Relaxed crystal structures

Bi3ScMo2O12 (C2/c), relaxed in HSE06:
{"group": "C2/c", "cell": {"a": 17.04, "b": 11.724, "c": 5.328, "beta": 104.1}, "sites": [["Bi", "4e", 0, 0.1689, 0.25], ["Bi", "8f", 0.1537, 0.3837, 0.434], ["Sc", "4e", 0, 0.5867, 0.25], ["Mo", "8f", 0.1713, 0.1301, 0.9395], ["O", "8f", 0.0477, 0.2983, 0.5264], ["O", "8f", 0.082, 0.477, 0.0861], ["O", "8f", 0.0997, 0.0454, 0.7438], ["O", "8f", 0.1185, 0.2161, 0.1309], ["O", "8f", 0.2145, 0.2141, 0.7374], ["O", "8f", 0.2507, 0.0489, 0.1346]]}

BiHfTaO6 (Pna21), relaxed in HSE06:
{"group": "Pna2_1", "cell": {"a": 11.408, "b": 5.415, "c": 7.745}, "sites": [["Bi", "4a", 0.0397, 0.5735, 0.268], ["Hf", "4a", 0.1437, 0.0452, 0.5291], ["Ta", "4a", 0.1406, 0.0519, 1.0221], ["O", "4a", 0.9784, 0.237, 0.0566], ["O", "4a", 0.9754, 0.2297, 0.4988], ["O", "4a", 0.2078, 0.3636, 0.092], ["O", "4a", 0.2206, 0.3792, 0.4661], ["O", "4a", 0.1408, 0.9365, 0.27], ["O", "4a", 0.883, 0.8352, 0.2816]]}

BiPaO4 (I41/amd), relaxed in HSE06:
{"group": "I4_1/amd", "origin": 2, "cell": {"a": 5.475, "c": 10.797}, "sites": [["Bi", "4a", 0, 0.75, 0.125], ["Pa", "4b", 0, 0.25, 0.375], ["O", "16f", 0.2706, 0, 0]]}

BiPaO4 (R-3m), relaxed in HSE06:
{"group": "R-3m", "cell": {"a": 3.881, "c": 18.787}, "sites": [["Bi", "3a", 0, 0, 0], ["Pa", "3b", 0, 0, 0.5], ["O", "6c", 0, 0, 0.1335], ["O", "6c", 0, 0, 0.3843]]}

BiUO4 (R-3m), relaxed in HSE06:
{"group": "R-3m", "cell": {"a": 3.904, "c": 18.334}, "sites": [["Bi", "3a", 0, 0, 0], ["U", "3b", 0, 0, 0.5], ["O", "6c", 0, 0, 0.1343], ["O", "6c", 0, 0, 0.3844]]}

BiPaNpO6 (P3m1), relaxed in HSE06:
{"group": "P3m1", "cell": {"a": 3.873, "c": 9.398}, "sites": [["Bi", "1a", 0, 0, 0], ["Pa", "1b", "1/3", "2/3", 0.3441], ["Np", "1c", "2/3", "1/3", 0.6746], ["O", "1a", 0, 0, 0.2901], ["O", "1a", 0, 0, 0.7459], ["O", "1b", "1/3", "2/3", 0.1218], ["O", "1b", "1/3", "2/3", 0.5829], ["O", "1c", "2/3", "1/3", 0.424], ["O", "1c", "2/3", "1/3", 0.9144]]}

BiPuO4 (R-3m), relaxed in HSE06:
{"group": "R-3m", "cell": {"a": 3.88, "c": 18.202}, "sites": [["Bi", "3a", 0, 0, 0], ["Pu", "3b", 0, 0, 0.5], ["O", "6c", 0, 0, 0.1341], ["O", "6c", 0, 0, 0.3847]]}

LuBi2Pa3O12 (C2/m), relaxed in HSE06:
{"group": "C2/m", "cell": {"a": 6.688, "b": 11.584, "c": 6.557, "beta": 109.86}, "sites": [["Lu", "2a", 0, 0, 0], ["Bi", "4g", 0, 0.3332, 0], ["Pa", "2d", 0, 0.5, 0.5], ["Pa", "4h", 0, 0.1647, 0.5], ["O", "4i", 0.1323, 0, 0.3974], ["O", "8j", 0.1328, 0.3334, 0.398], ["O", "4i", 0.372, 0, 0.1484], ["O", "8j", 0.3881, 0.3391, 0.1481]]}

BiPaHfO6 (C2/m), relaxed in r2SCAN:
{"group": "C2/m", "cell": {"a": 6.517, "b": 11.34, "c": 6.578, "beta": 109.12}, "sites": [["Hf", "2a", 0, 0, 0], ["Bi", "4g", 0, 0.3408, 0], ["Hf", "2d", 0, 0.5, 0.5], ["Pa", "4h", 0, 0.1641, 0.5], ["O", "4i", 0.1406, 0, 0.3962], ["O", "8j", 0.1269, 0.336, 0.3921], ["O", "4i", 0.362, 0, 0.1475], ["O", "8j", 0.3918, 0.3505, 0.1421]]}

BiPaPuO6 (C2/m), relaxed in HSE06:
{"group": "C2/m", "cell": {"a": 6.667, "b": 11.559, "c": 6.632, "beta": 109.44}, "sites": [["Pu", "2a", 0, 0, 0], ["Bi", "4g", 0, 0.338, 0], ["Pu", "2d", 0, 0.5, 0.5], ["Pa", "4h", 0, 0.1661, 0.5], ["O", "4i", 0.1266, 0, 0.3893], ["O", "8j", 0.1335, 0.332, 0.3946], ["O", "4i", 0.3668, 0, 0.1345], ["O", "8j", 0.3876, 0.3408, 0.148]]}

Bi2Pa2NpHfO12 (C2/m), relaxed in r2SCAN:
{"group": "C2/m", "cell": {"a": 6.597, "b": 11.449, "c": 6.655, "beta": 109.36}, "sites": [["Np", "2a", 0, 0, 0], ["Bi", "4g", 0, 0.34, 0], ["Hf", "2d", 0, 0.5, 0.5], ["Pa", "4h", 0, 0.1662, 0.5], ["O", "4i", 0.1387, 0, 0.397], ["O", "8j", 0.1291, 0.336, 0.3968], ["O", "4i", 0.3771, 0, 0.1532], ["O", "8j", 0.3862, 0.3418, 0.146]]}

Bi2Pa2NpHfO12 (C2/m), relaxed in HSE06:
{"group": "C2/m", "cell": {"a": 6.58, "b": 11.426, "c": 6.619, "beta": 109.38}, "sites": [["Np", "2a", 0, 0, 0], ["Bi", "4g", 0, 0.3404, 0], ["Hf", "2d", 0, 0.5, 0.5], ["Pa", "4h", 0, 0.1662, 0.5], ["O", "4i", 0.1381, 0, 0.3968], ["O", "8j", 0.1297, 0.3356, 0.3974], ["O", "4i", 0.3772, 0, 0.1518], ["O", "8j", 0.3866, 0.3422, 0.1474]]}

Bi2Pa2NpHfO12 (Cm), relaxed in HSE06:
{"group": "Cm", "cell": {"a": 6.58, "b": 11.46, "c": 6.645, "beta": 108.83}, "sites": [["Hf", "2a", 0.0089, 0, 0.0302], ["Bi", "4b", 0.0041, 0.3393, 0.9969], ["Np", "2a", 0.5001, 0, 0.4974], ["Pa", "4b", -0.0056, 0.1652, 0.5015], ["O", "2a", 0.1315, 0, 0.3724], ["O", "2a", 0.8564, 0, 0.5604], ["O", "4b", 0.124, 0.3259, 0.3915], ["O", "4b", 0.8647, 0.3334, 0.6166], ["O", "2a", 0.3655, 0, 0.13], ["O", "2a", 0.6552, 0, 0.8648], ["O", "4b", 0.3817, 0.3471, 0.1469], ["O", "4b", 0.5875, 0.3566, 0.8519]]}

Bi2Pa2NpHfO12 (Pm), relaxed in HSE06:
{"group": "Pm", "cell": {"a": 6.609, "b": 3.822, "c": 9.381, "beta": 89.79}, "sites": [["Bi", "1a", 0, 0, 0], ["Bi", "1b", 0.4972, 0.5, 0.0336], ["Hf", "1a", 0.3385, 0, 0.3468], ["Pa", "1b", 0.8407, 0.5, 0.3484], ["Np", "1a", 0.6688, 0, 0.6775], ["Pa", "1b", 0.1788, 0.5, 0.671], ["O", "1a", 0.3452, 0, 0.1269], ["O", "1b", 0.8366, 0.5, 0.1237], ["O", "1a", 0.6812, 0, 0.9113], ["O", "1b", 0.1676, 0.5, 0.9082], ["O", "1a", 0.0135, 0, 0.2975], ["O", "1b", 0.4979, 0.5, 0.2879], ["O", "1a", 0.0158, 0, 0.7426], ["O", "1b", 0.4965, 0.5, 0.734], ["O", "1b", 0.18, 0.5, 0.4312], ["O", "1a", 0.6656, 0, 0.4264], ["O", "1a", 0.3323, 0, 0.5848], ["O", "1b", 0.8473, 0.5, 0.5878]]}
